Relaxed structures from a DFT study of Si on O's site in HfZrO4 (P21)

They can include metastable forms and reference structures, such as a clean host or a free molecule. Learned potentials proposed many of the starting structures, and made any amorphous part.

A periodic cell (Hf16O63SiZr16, charge +6), relaxed in HSE06:
96
Lattice="-0.0046 0 10.5321 10.0993 0 5.2652 -0.0023 10.1551 5.266" pbc="T T T"
Zr 1.219 2.586 2.506
O 2.913 3.262 3.337
O 0.207 1.232 3.785
O 0.16 6.331 3.79
O 5.264 1.249 3.935
O 0.23 3.78 4.001
O 7.924 0.753 4.571
O 2.726 0.929 4.61
Hf 3.918 2.616 5.096
Hf 1.126 5.043 5.376
Hf 1.079 0.036 5.452
O 7.311 3.413 5.947
O 2.596 8.818 5.927
O 2.292 3.46 6.064
O 4.95 6.453 6.421
O 10.082 1.276 6.474
O 4.865 1.243 6.61
O 4.909 3.871 6.571
O 0.033 8.906 6.706
O 2.413 6.208 6.783
O 7.327 0.903 7.139
O 7.236 5.819 7.134
O 2.084 0.82 7.175
Zr 6.338 2.658 7.563
Zr 1.163 2.564 7.693
Zr 1.166 7.581 7.796
Zr 6.21 7.592 7.848
Zr 3.827 5.067 7.92
Zr 8.931 0.006 8.033
Zr 8.888 5.08 7.997
O 2.801 3.346 8.631
O 7.895 3.379 8.639
Zr 3.831 10.038 8.556
O 7.835 8.413 8.719
O 2.719 8.363 8.827
O 5.143 6.218 9.043
O 0.187 1.268 9.104
O 0.13 6.34 9.062
O 5.241 3.621 9.209
O 0.15 3.801 9.298
O 0.068 8.864 9.347
O 2.71 5.823 9.562
O 5.16 8.746 9.592
O 2.932 0.743 9.738
O 7.895 0.909 9.695
O 7.859 5.896 9.734
Hf 8.932 2.565 10.319
Hf 3.77 2.693 10.34
Hf 8.91 7.572 10.347
Hf 3.743 7.355 10.494
Hf 1.06 0.006 10.583
Hf 6.286 4.948 10.571
Hf 1.13 5.054 10.641
Hf 6.285 10.11 10.822
O 5.059 1.192 10.934
O 7.311 3.293 11.275
O 2.225 3.445 11.332
O 7.487 8.484 11.461
O 2.448 8.69 11.452
O 9.85 1.283 11.712
O 4.987 6.204 11.655
O 9.961 6.345 11.729
O 4.888 3.668 11.883
O 9.947 3.82 11.885
O 2.382 6.085 12.107
O 2.86 0.833 12.202
O 5.071 8.775 12.184
O 7.32 5.781 12.292
O 7.225 0.703 12.395
Zr 1.117 7.563 12.95
Zr 6.311 2.494 12.976
Zr 6.405 7.433 12.991
Zr 3.588 9.825 13.062
Zr 3.898 5.008 13.194
Zr 8.923 5.023 13.262
O 7.92 3.251 13.875
O 2.715 8.223 13.947
O 7.59 8.664 14.183
O 5.116 6.441 14.319
O 5.275 3.865 14.511
O 0.14 8.868 14.604
O 2.732 5.673 14.815
O 7.777 5.999 14.858
O 4.756 9.198 15.014
Hf 8.943 2.516 15.629
Hf 3.632 7.257 15.614
Hf 8.91 7.573 15.635
Hf 6.236 5.166 15.895
Hf 6.582 9.913 15.878
Si 3.856 10.071 16.278
O 7.291 8.24 16.685
O 9.918 6.315 16.944
O 9.944 3.796 17.204
O 9.932 8.867 17.21
O 4.909 9.234 17.457
Zr 8.872 10.154 18.619

A periodic cell (Hf16O63SiZr16, charge +5, net moment 1 μB), relaxed in HSE06:
96
Lattice="-0.0046 0 10.5321 10.0993 0 5.2652 -0.0023 10.1551 5.266" pbc="T T T"
Zr 1.246 2.561 2.487
O 2.933 3.274 3.289
O 0.202 1.241 3.789
O 0.181 6.338 3.773
O 5.256 1.257 3.868
O 0.241 3.784 3.981
O 7.93 0.749 4.572
O 2.703 0.942 4.63
Hf 3.931 2.627 5.069
Hf 1.13 5.045 5.357
Hf 1.076 0.022 5.469
O 7.298 3.396 5.947
O 2.544 8.773 5.926
O 2.282 3.439 6.018
O 4.943 6.44 6.411
O 4.862 1.254 6.461
O 10.043 1.28 6.478
O 4.909 3.858 6.572
O 2.399 6.175 6.779
O 7.316 0.872 7.148
O 7.254 5.851 7.126
O 2.098 0.765 7.217
Zr 6.282 2.603 7.623
Zr 1.175 2.547 7.678
Zr 1.154 7.589 7.76
Zr 6.199 7.603 7.839
Zr 3.842 5.076 7.894
Zr 8.929 0.021 8.042
Zr 8.907 5.081 7.984
O 2.84 3.301 8.562
O 7.911 3.365 8.603
Zr 3.814 10.009 8.636
O 7.819 8.428 8.714
O 2.751 8.27 8.768
O 5.144 6.242 9.034
O 0.186 1.271 9.104
O 0.15 6.339 9.053
O 5.274 3.693 9.205
O 0.151 3.794 9.28
O 0.079 8.867 9.338
O 2.736 5.723 9.569
O 7.893 0.919 9.704
O 7.881 5.888 9.725
O 5.127 8.742 9.674
O 2.905 0.756 9.861
Hf 8.938 2.581 10.301
Hf 3.827 2.69 10.28
Hf 8.928 7.574 10.32
Hf 3.674 7.303 10.482
Hf 1.036 0.018 10.597
Hf 1.125 5.022 10.643
Hf 6.292 4.991 10.581
Hf 6.296 10.096 10.82
O 4.989 1.201 11.163
O 7.297 3.293 11.242
O 2.212 3.354 11.259
O 2.319 8.576 11.319
O 7.475 8.441 11.426
O 9.858 1.293 11.716
O 5.003 6.273 11.664
O 9.958 6.346 11.711
O 4.887 3.726 11.85
O 9.952 3.824 11.871
O 10.089 8.907 11.954
O 2.402 6.045 12.095
O 2.722 0.718 12.315
O 7.319 5.766 12.307
O 5.134 8.882 12.306
O 7.234 0.715 12.391
Zr 6.28 2.502 12.948
Zr 1.185 7.61 12.935
Zr 6.418 7.462 12.992
Zr 3.929 5.042 13.193
Zr 3.768 10.049 13.206
Zr 8.881 0.01 13.349
Zr 8.931 5.019 13.26
O 7.916 3.242 13.854
O 2.798 8.276 13.882
O 7.613 8.663 14.177
O 5.143 6.456 14.325
O 5.286 3.877 14.496
O 0.155 8.871 14.587
O 2.738 5.692 14.796
O 7.806 5.982 14.88
O 4.731 9.224 15.131
Hf 8.917 2.523 15.624
Hf 3.639 7.28 15.587
Hf 8.916 7.583 15.644
Hf 6.258 5.15 15.909
Hf 6.552 9.969 15.895
Si 3.8 10.059 16.394
O 7.261 8.272 16.659
O 9.939 6.321 16.937
O 9.961 3.796 17.194
O 9.9 8.873 17.219
O 4.86 9.192 17.536

A periodic cell (Hf16O63SiZr16, charge +4), relaxed in HSE06:
96
Lattice="-0.0046 0 10.5321 10.0993 0 5.2652 -0.0023 10.1551 5.266" pbc="T T T"
Zr 1.119 2.674 2.534
Zr 3.945 0.023 3.297
O 2.9 3.179 3.346
O 0.225 1.289 3.858
O 0.167 6.352 3.857
O 5.346 1.33 4.012
O 0.2 3.842 4.041
O 2.837 5.771 4.51
O 8.003 0.688 4.615
O 2.804 0.822 4.662
Hf 3.9 2.633 5.182
Hf 6.305 0.018 5.525
Hf 1.146 5.112 5.452
O 2.302 8.619 5.888
O 7.23 3.285 5.989
O 2.198 3.353 6.025
O 4.882 6.375 6.443
O 4.851 1.277 6.523
O 10.014 1.317 6.532
O 4.873 3.837 6.69
O 2.215 5.953 7.13
O 7.248 0.753 7.227
O 7.218 5.843 7.183
O 2.143 0.723 7.28
Zr 1.157 2.573 7.721
Zr 6.215 7.601 7.724
Zr 6.224 2.561 7.764
Zr 1.171 7.651 7.787
Zr 3.851 5.113 8.04
Zr 8.896 5.112 8.049
Zr 8.94 0.019 8.101
O 2.85 3.264 8.638
O 7.93 3.279 8.619
O 7.868 8.324 8.594
O 2.857 8.366 8.689
O 0.144 1.288 9.094
O 0.186 6.383 9.116
O 5.198 6.361 9.095
O 5.156 1.287 9.153
O 0.164 3.822 9.314
O 5.245 3.847 9.301
O 0.168 8.912 9.339
O 5.267 8.865 9.379
O 7.928 0.765 9.834
O 2.85 5.776 9.817
O 7.896 5.804 9.819
O 2.845 0.62 10.044
Hf 3.883 2.67 10.345
Hf 8.86 7.564 10.349
Hf 8.917 2.581 10.364
Hf 3.846 7.538 10.415
Hf 6.268 0.015 10.634
Hf 1.151 5.073 10.693
Hf 6.234 5.07 10.702
Hf 1.103 10.15 10.772
O 2.167 3.232 11.283
O 7.22 3.25 11.257
O 2.18 8.371 11.258
O 7.25 8.354 11.272
O 4.635 1.184 11.723
O 4.863 6.31 11.741
O 9.861 1.289 11.757
O 9.915 6.395 11.759
O 4.864 3.77 11.92
O 9.899 3.845 11.924
O 9.942 8.92 11.921
O 4.879 8.877 11.951
O 2.155 5.771 12.437
O 7.23 5.796 12.443
O 7.09 0.71 12.47
Zr 6.246 2.573 13.033
Zr 1.163 7.592 12.97
Zr 6.252 7.606 13.004
Zr 8.823 -0.001 13.285
Zr 3.849 5.033 13.294
Zr 8.918 5.113 13.327
Zr 3.883 10.112 13.265
O 2.854 8.31 13.844
O 7.901 3.264 13.899
O 7.917 8.378 13.894
O 5.213 6.329 14.344
O 0.084 8.856 14.531
O 5.22 3.84 14.588
O 5.22 8.883 14.568
O 7.901 5.839 15.076
Hf 3.886 7.479 15.504
Hf 8.904 2.578 15.642
Hf 8.891 7.625 15.636
Hf 0.837 10.146 15.819
Hf 6.244 5.08 15.959
O 7.163 8.389 16.503
Si 3.321 10.044 16.746
O 9.901 6.36 16.991
O 4.644 8.979 17.09
O 9.884 3.844 17.203
O 9.872 8.896 17.205

A periodic cell (Hf16O63SiZr16, charge +3, net moment 1 μB), relaxed in HSE06:
96
Lattice="-0.0046 0 10.5321 10.0993 0 5.2652 -0.0023 10.1551 5.266" pbc="T T T"
Zr 1.145 2.629 2.504
Zr 3.922 0.006 3.291
O 2.897 3.209 3.347
O 0.204 1.283 3.859
O 0.172 6.35 3.853
O 5.346 1.341 4.006
O 0.198 3.83 4.047
O 2.842 5.786 4.523
O 7.983 0.693 4.601
O 2.78 0.857 4.698
Hf 3.893 2.631 5.175
Hf 1.149 5.108 5.444
Hf 1.111 0.003 5.502
Hf 6.279 0.017 5.505
O 2.299 8.608 5.923
O 7.222 3.285 5.989
O 2.2 3.36 6.034
O 4.877 6.369 6.449
O 4.839 1.278 6.523
O 9.921 1.328 6.525
O 4.873 3.835 6.695
O 2.205 5.939 7.146
O 7.221 0.735 7.225
O 7.222 5.84 7.186
O 2.13 0.719 7.303
Zr 1.156 2.575 7.727
Zr 6.208 7.612 7.717
Zr 6.219 2.553 7.763
Zr 1.169 7.655 7.777
Zr 3.847 5.107 8.043
Zr 8.905 5.102 8.05
Zr 8.925 0.021 8.102
O 2.854 3.25 8.638
O 7.923 3.278 8.614
O 7.883 8.319 8.586
O 2.859 8.346 8.692
O 0.143 1.3 9.109
O 5.16 1.286 9.149
O 5.202 6.349 9.092
O 0.187 6.384 9.114
O 0.163 3.828 9.311
O 5.243 3.838 9.307
O 0.173 8.911 9.339
O 5.295 8.836 9.368
O 7.917 0.763 9.83
O 2.857 5.768 9.825
O 7.904 5.804 9.821
O 2.884 0.585 10.036
Hf 8.87 7.577 10.341
Hf 8.919 2.575 10.357
Hf 3.884 2.657 10.354
Hf 3.855 7.54 10.413
Hf 0.84 0.026 10.599
Hf 6.25 0.012 10.64
Hf 1.151 5.077 10.697
Hf 6.239 5.068 10.699
O 7.219 3.253 11.25
O 2.161 3.239 11.265
O 2.186 8.377 11.258
O 7.253 8.354 11.264
O 4.665 1.198 11.725
O 4.872 6.313 11.741
O 9.863 1.293 11.762
O 9.918 6.397 11.752
O 4.857 3.777 11.924
O 9.897 3.846 11.926
O 4.87 8.878 11.936
O 9.928 8.922 11.922
O 2.162 5.786 12.434
O 7.232 5.796 12.443
O 7.105 0.708 12.466
Zr 6.23 2.561 13.028
Zr 1.167 7.605 12.977
Zr 6.255 7.615 12.991
Zr 8.832 -0.001 13.295
Zr 3.849 5.046 13.305
Zr 8.917 5.113 13.325
Zr 3.879 10.118 13.269
O 2.868 8.304 13.847
O 7.894 3.267 13.887
O 7.929 8.36 13.887
O 5.223 6.337 14.35
O 0.108 8.863 14.54
O 5.247 8.883 14.532
O 5.22 3.848 14.589
O 7.908 5.83 15.083
Hf 3.902 7.509 15.505
Hf 8.89 2.587 15.633
Hf 8.897 7.627 15.636
Hf 6.241 5.083 15.964
O 7.179 8.386 16.5
Si 3.288 10.055 16.801
O 9.905 6.363 16.995
O 4.686 8.962 17.029
O 9.892 3.842 17.199
O 9.875 8.896 17.208

A periodic cell (Hf16O63SiZr16, charge +2), relaxed in HSE06:
96
Lattice="-0.0046 0 10.5321 10.0993 0 5.2652 -0.0023 10.1551 5.266" pbc="T T T"
Zr 1.198 2.942 2.399
Si 1.616 0.502 2.88
O 2.911 3.313 3.394
O 0.335 1.252 3.744
O 5.206 1.286 3.899
O 0.162 6.355 3.876
O 0.153 3.856 4.054
O 2.672 0.516 4.296
O 2.854 5.842 4.536
O 7.933 0.722 4.586
Hf 3.918 2.62 5.125
Hf 6.243 0.02 5.475
Hf 1.184 5.111 5.463
O 7.205 3.238 5.948
O 2.191 8.37 5.932
O 2.186 3.262 5.957
O 4.823 1.277 6.469
O 10.069 1.32 6.501
O 4.879 6.339 6.46
O 4.85 3.824 6.644
O 2.202 0.72 7.173
O 7.224 0.735 7.195
O 2.185 5.826 7.175
O 7.223 5.784 7.155
Zr 1.18 2.568 7.728
Zr 6.226 2.573 7.725
Zr 6.285 7.563 7.712
Zr 1.207 7.747 7.714
Zr 4.163 10.045 8.035
Zr 3.89 -0.001 8.092
Zr 3.853 5.111 8.058
Zr 8.89 5.121 8.072
O 2.888 3.251 8.591
O 7.935 3.259 8.592
O 3.032 8.222 8.552
O 7.941 8.317 8.597
O 0.168 1.274 9.095
O 5.24 1.277 9.125
O 0.197 6.392 9.094
O 5.25 6.355 9.127
O 0.204 3.829 9.279
O 5.243 3.814 9.305
O 5.322 8.908 9.29
O 0.148 8.896 9.387
O 7.979 0.761 9.811
O 2.881 5.812 9.834
O 7.881 5.8 9.81
O 2.84 0.733 9.902
Hf 3.882 7.605 10.347
Hf 3.868 2.547 10.356
Hf 8.892 2.586 10.372
Hf 8.889 7.602 10.367
Hf 1.141 5.159 10.619
Hf 6.275 0.005 10.658
Hf 6.198 5.086 10.696
Hf 1.118 10.054 10.899
O 2.19 3.342 11.195
O 7.241 3.272 11.24
O 7.186 8.344 11.225
O 2.178 8.281 11.259
O 4.85 1.238 11.747
O 9.886 1.279 11.729
O 9.918 6.364 11.748
O 4.835 6.348 11.75
O 9.783 8.862 11.846
O 4.87 3.798 11.937
O 9.919 3.822 11.925
O 4.848 8.909 11.93
O 7.215 5.802 12.439
O 7.178 0.712 12.472
O 2.094 5.68 12.489
Zr 6.238 2.563 12.999
Zr 1.188 7.565 13.047
Zr 6.216 7.621 12.981
Zr 8.878 0.008 13.345
Zr 3.878 5.099 13.327
Zr 8.935 5.116 13.3
Zr 8.884 10.114 13.291
O 7.933 3.258 13.868
O 2.882 8.341 13.866
O 7.908 8.354 13.858
O 5.235 6.357 14.382
O 5.251 3.827 14.571
O 0.178 8.884 14.577
O 5.242 8.897 14.577
O 7.923 5.813 15.068
Hf 8.931 2.559 15.607
Hf 3.879 7.601 15.614
Hf 8.91 7.597 15.622
Hf 6.238 5.079 15.937
Hf 1.112 10.102 15.902
O 7.275 8.377 16.499
O 9.91 6.397 17.009
O 9.801 3.911 17.094
O 4.942 8.846 17.162
O 9.929 8.884 17.281

A periodic cell (Hf16O63SiZr16, charge +1, net moment 1 μB), relaxed in HSE06:
96
Lattice="-0.0046 0 10.5321 10.0993 0 5.2652 -0.0023 10.1551 5.266" pbc="T T T"
Zr 1.171 2.893 2.405
Si 1.744 0.471 2.851
O 2.889 3.319 3.381
O 0.375 1.25 3.782
O 5.245 1.307 3.907
O 0.166 6.361 3.869
O 0.146 3.856 4.056
O 2.724 0.572 4.366
O 2.854 5.838 4.542
O 7.92 0.722 4.568
Hf 3.903 2.595 5.105
Hf 6.24 0.011 5.474
Hf 1.184 5.108 5.463
O 7.196 3.241 5.942
O 2.175 8.369 5.933
O 2.18 3.257 5.957
O 4.818 1.271 6.469
O 9.943 1.342 6.473
O 4.869 6.332 6.464
O 4.845 3.812 6.647
O 2.186 0.719 7.19
O 7.222 0.719 7.199
O 2.179 5.811 7.179
O 7.219 5.786 7.157
Zr 1.175 2.568 7.731
Zr 6.226 2.556 7.721
Zr 6.274 7.567 7.721
Zr 1.21 7.752 7.722
Zr 4.198 10.061 8.011
Zr 3.852 5.104 8.06
Zr 8.892 5.124 8.069
O 2.886 3.241 8.593
O 7.937 3.254 8.581
O 3.026 8.183 8.562
O 7.944 8.313 8.59
O 0.165 1.283 9.101
O 5.231 1.271 9.116
O 5.253 6.335 9.125
O 0.198 6.386 9.1
O 0.2 3.834 9.279
O 5.241 3.803 9.309
O 5.319 8.87 9.328
O 0.136 8.885 9.392
O 7.988 0.764 9.803
O 2.886 5.786 9.842
O 7.884 5.794 9.809
O 2.831 0.728 9.916
Hf 3.878 7.606 10.349
Hf 3.861 2.542 10.36
Hf 8.897 2.582 10.367
Hf 8.893 7.604 10.362
Hf 6.287 0.002 10.648
Hf 1.141 5.154 10.631
Hf 6.196 5.084 10.695
Hf 1.122 10.086 10.867
O 2.179 3.331 11.204
O 7.242 3.277 11.229
O 7.184 8.326 11.221
O 2.179 8.304 11.254
O 4.893 1.255 11.719
O 9.886 1.288 11.735
O 9.917 6.363 11.745
O 4.839 6.347 11.751
O 9.762 8.856 11.841
O 4.863 3.8 11.939
O 9.916 3.824 11.928
O 4.848 8.906 11.945
O 7.215 5.8 12.44
O 7.2 0.72 12.456
O 2.106 5.721 12.479
Zr 6.239 2.564 12.995
Zr 1.182 7.59 13.037
Zr 6.226 7.628 12.985
Zr 8.887 0.013 13.345
Zr 3.87 5.106 13.326
Zr 8.935 5.121 13.299
Zr 8.943 10.14 13.286
Zr 3.878 10.153 13.356
O 7.926 3.271 13.852
O 2.885 8.336 13.866
O 7.911 8.357 13.858
O 5.231 6.361 14.385
O 5.233 3.832 14.57
O 0.18 8.898 14.585
O 5.241 8.898 14.575
O 7.915 5.809 15.07
Hf 8.916 2.567 15.602
Hf 3.873 7.611 15.618
Hf 8.904 7.599 15.619
Hf 6.223 5.076 15.94
Hf 1.09 10.128 15.948
O 7.282 8.378 16.505
O 9.907 6.402 17.012
O 9.803 3.917 17.096
O 4.951 8.827 17.135
O 9.931 8.897 17.272

A periodic cell (Hf16O63SiZr16), relaxed in HSE06:
96
Lattice="-0.0046 0 10.5321 10.0993 0 5.2652 -0.0023 10.1551 5.266" pbc="T T T"
Zr 1.171 2.834 2.394
Si 1.671 0.324 2.581
O 2.868 3.301 3.381
O 0.553 1.162 3.693
O 5.326 1.307 3.931
O 0.158 6.334 3.856
O 0.147 3.799 4.066
O 7.914 0.701 4.546
O 2.841 5.841 4.559
O 3.041 0.675 4.756
Hf 3.882 2.543 5.136
Hf 6.248 0.016 5.495
Hf 1.17 5.091 5.457
O 2.146 8.377 5.917
O 2.182 3.275 5.981
O 7.193 3.26 5.957
O 9.812 1.369 6.425
O 4.856 6.355 6.474
O 4.875 1.303 6.556
O 4.859 3.833 6.686
O 7.227 0.704 7.21
O 2.168 5.799 7.181
O 7.21 5.8 7.168
O 2.152 0.69 7.261
Zr 1.174 2.557 7.72
Zr 6.212 2.552 7.745
Zr 6.227 7.589 7.725
Zr 1.21 7.74 7.702
Zr 3.869 0.004 8.106
Zr 3.841 5.1 8.076
Zr 8.879 5.106 8.065
Zr 4.098 10.091 8.157
O 2.881 3.23 8.601
O 7.94 3.245 8.585
O 3.055 8.082 8.572
O 7.916 8.315 8.575
O 0.115 1.288 9.054
O 5.264 6.324 9.142
O 0.2 6.387 9.109
O 5.23 1.269 9.171
O 0.188 3.832 9.289
O 5.231 3.792 9.332
O 0.142 8.88 9.355
O 5.304 8.865 9.363
O 8.005 0.759 9.793
O 7.886 5.762 9.823
O 2.803 0.733 9.924
O 2.899 5.743 9.871
Hf 8.867 7.588 10.338
Hf 3.848 2.528 10.384
Hf 8.861 2.578 10.389
Hf 3.889 7.583 10.374
Hf 1.01 0.005 10.622
Hf 1.133 5.151 10.645
Hf 6.262 0.018 10.684
Hf 6.184 5.083 10.708
Hf 1.254 10.114 10.758
O 2.165 3.321 11.208
O 7.217 3.279 11.229
O 2.181 8.288 11.229
O 7.152 8.293 11.212
O 9.955 1.291 11.645
O 9.916 6.356 11.742
O 4.857 1.26 11.784
O 4.835 6.34 11.776
O 9.693 8.831 11.784
O 9.895 3.822 11.94
O 4.845 3.809 11.951
O 4.844 8.91 11.975
O 7.233 0.765 12.423
O 7.208 5.797 12.45
O 2.107 5.734 12.48
Zr 6.208 2.573 13.011
Zr 1.165 7.605 13.016
Zr 6.217 7.628 13.002
Zr 8.929 5.13 13.312
Zr 8.963 10.123 13.259
Zr 3.852 5.102 13.353
O 7.9 3.294 13.842
O 2.877 8.326 13.863
O 7.906 8.345 13.857
O 5.217 6.364 14.401
O 0.149 8.865 14.531
O 5.219 3.831 14.581
O 5.225 8.901 14.61
O 7.909 5.817 15.085
Hf 8.874 2.578 15.582
Hf 3.85 7.632 15.64
Hf 8.909 7.628 15.623
Hf 6.206 5.082 15.953
O 7.263 8.394 16.509
O 9.893 6.406 17.01
O 9.831 3.92 17.121
O 4.916 8.882 17.197
O 9.947 8.911 17.217
Zr 8.889 10.146 18.554

A periodic cell (Hf16O63SiZr16, charge -1, net moment 1 μB), relaxed in HSE06:
96
Lattice="-0.0046 0 10.5321 10.0993 0 5.2652 -0.0023 10.1551 5.266" pbc="T T T"
Si 1.816 0.293 2.423
Zr 1.147 2.772 2.456
O 2.875 3.297 3.378
O 0.234 1.349 3.896
O 5.353 1.324 3.949
O 0.176 6.372 3.856
O 0.153 3.876 4.066
O 7.933 0.693 4.549
O 2.87 5.81 4.558
O 3.038 0.688 4.752
Hf 3.885 2.543 5.128
Hf 1.22 0.011 5.429
Hf 6.269 0.019 5.504
Hf 1.179 5.119 5.459
O 2.095 8.257 5.848
O 2.177 3.269 5.973
O 7.194 3.254 5.953
O 9.823 1.362 6.419
O 4.856 6.344 6.47
O 4.883 1.299 6.552
O 4.865 3.827 6.691
O 2.137 0.697 7.236
O 7.246 0.709 7.212
O 2.163 5.776 7.198
O 7.213 5.79 7.169
Zr 1.173 2.562 7.72
Zr 6.237 7.58 7.721
Zr 1.226 7.75 7.694
Zr 6.227 2.544 7.754
Zr 9.023 0.015 8.022
Zr 3.861 0.011 8.079
Zr 3.847 5.097 8.082
Zr 8.9 5.122 8.071
Zr 4.177 10.093 8.149
O 2.88 3.228 8.608
O 7.941 3.267 8.585
O 3.069 8.056 8.56
O 7.924 8.303 8.567
O 0.13 1.3 9.07
O 5.271 6.313 9.138
O 0.211 6.391 9.114
O 5.215 1.271 9.156
O 0.194 3.836 9.293
O 5.228 3.787 9.337
O 5.328 8.845 9.375
O 0.133 8.889 9.353
O 7.934 0.751 9.807
O 7.9 5.779 9.829
O 2.812 0.723 9.874
O 2.907 5.727 9.881
Hf 8.886 7.609 10.338
Hf 3.836 2.526 10.388
Hf 8.92 2.556 10.358
Hf 3.886 7.584 10.374
Hf 6.248 0.013 10.672
Hf 1.143 5.133 10.665
Hf 6.207 5.069 10.707
O 2.157 3.302 11.239
O 7.219 3.261 11.224
O 2.175 8.322 11.194
O 7.167 8.291 11.214
O 9.91 1.288 11.727
O 4.868 1.267 11.77
O 4.851 6.338 11.766
O 9.91 6.368 11.752
O 9.711 8.861 11.785
O 4.846 3.808 11.948
O 9.907 3.831 11.934
O 4.854 8.907 11.964
O 7.2 0.726 12.448
O 2.127 5.773 12.469
O 7.214 5.783 12.457
Zr 6.23 2.576 12.995
Zr 1.166 7.633 12.98
Zr 6.234 7.631 12.999
Zr 8.896 0.008 13.281
Zr 3.855 5.096 13.343
Zr 8.941 5.131 13.315
O 7.92 3.282 13.841
O 2.883 8.322 13.838
O 7.919 8.34 13.853
O 5.224 6.365 14.394
O 0.147 8.876 14.493
O 5.23 3.835 14.574
O 5.224 8.9 14.589
O 7.916 5.805 15.086
Hf 8.888 2.578 15.596
Hf 3.852 7.622 15.625
Hf 8.908 7.633 15.616
Hf 1.025 10.149 15.846
Hf 6.211 5.076 15.953
O 7.248 8.37 16.498
O 9.897 6.402 17.01
O 9.832 3.91 17.135
O 4.909 8.863 17.183
O 9.933 8.92 17.184

A periodic cell (Hf16O63SiZr16, charge -2), relaxed in HSE06:
96
Lattice="-0.0046 0 10.5321 10.0993 0 5.2652 -0.0023 10.1551 5.266" pbc="T T T"
Si 1.798 0.248 2.422
Zr 1.146 2.705 2.492
O 2.886 3.274 3.374
O 0.187 6.389 3.849
O 5.364 1.329 3.943
O 0.093 1.437 3.974
O 0.157 3.904 4.075
O 7.944 0.699 4.541
O 2.888 5.78 4.557
O 3.107 0.695 4.804
Hf 3.901 2.548 5.136
Hf 1.235 0.038 5.333
Hf 6.277 0.028 5.492
Hf 1.181 5.135 5.457
O 2.066 8.155 5.791
O 2.179 3.27 5.965
O 7.208 3.263 5.956
O 9.859 1.358 6.404
O 4.856 6.344 6.466
O 4.914 1.31 6.556
O 4.878 3.828 6.706
O 2.139 0.706 7.208
O 7.273 0.729 7.191
O 2.16 5.752 7.205
O 7.221 5.806 7.171
Zr 1.174 2.554 7.71
Zr 6.227 7.596 7.719
Zr 1.226 7.745 7.682
Zr 6.246 2.539 7.767
Zr 9.065 0.035 8.035
Zr 3.861 0.023 8.051
Zr 3.849 5.098 8.088
Zr 8.916 5.129 8.074
Zr 4.127 10.105 8.139
O 3.082 8.022 8.538
O 2.878 3.227 8.608
O 7.928 3.305 8.605
O 7.922 8.311 8.559
O 0.147 1.304 9.073
O 5.21 1.276 9.146
O 5.278 6.313 9.134
O 0.212 6.388 9.12
O 0.196 3.838 9.3
O 5.218 3.792 9.351
O 0.1 8.876 9.358
O 5.321 8.855 9.358
O 2.833 0.718 9.836
O 7.885 0.773 9.81
O 7.907 5.788 9.836
O 2.909 5.719 9.887
Hf 8.896 7.623 10.329
Hf 3.832 2.526 10.392
Hf 8.91 2.587 10.388
Hf 3.889 7.588 10.363
Hf 6.236 0.02 10.669
Hf 1.149 5.118 10.683
Hf 6.207 5.075 10.71
O 7.187 3.277 11.24
O 2.175 8.336 11.16
O 7.171 8.297 11.205
O 2.159 3.303 11.251
O 9.902 1.299 11.743
O 4.872 1.278 11.765
O 4.855 6.344 11.758
O 9.902 6.37 11.752
O 9.718 8.865 11.776
O 9.908 3.84 11.938
O 4.86 8.913 11.949
O 4.834 3.812 11.957
O 7.198 0.727 12.452
O 2.142 5.802 12.464
O 7.216 5.789 12.463
Zr 6.228 2.578 13.002
Zr 6.239 7.641 12.995
Zr 1.164 7.66 12.953
Zr 8.914 0.023 13.268
Zr 3.853 5.093 13.336
Zr 8.946 5.137 13.322
O 7.927 3.281 13.841
O 2.886 8.329 13.817
O 7.913 8.338 13.853
O 5.227 6.368 14.385
O 0.149 8.884 14.47
O 5.238 3.842 14.58
O 5.224 8.907 14.575
O 7.914 5.801 15.088
Hf 8.904 2.574 15.602
Hf 3.861 7.613 15.608
Hf 8.897 7.633 15.621
Hf 1.085 10.127 15.836
Hf 6.216 5.076 15.963
O 7.231 8.37 16.494
O 9.9 6.4 17.01
O 9.839 3.895 17.155
O 4.884 8.863 17.172
O 9.927 8.93 17.156
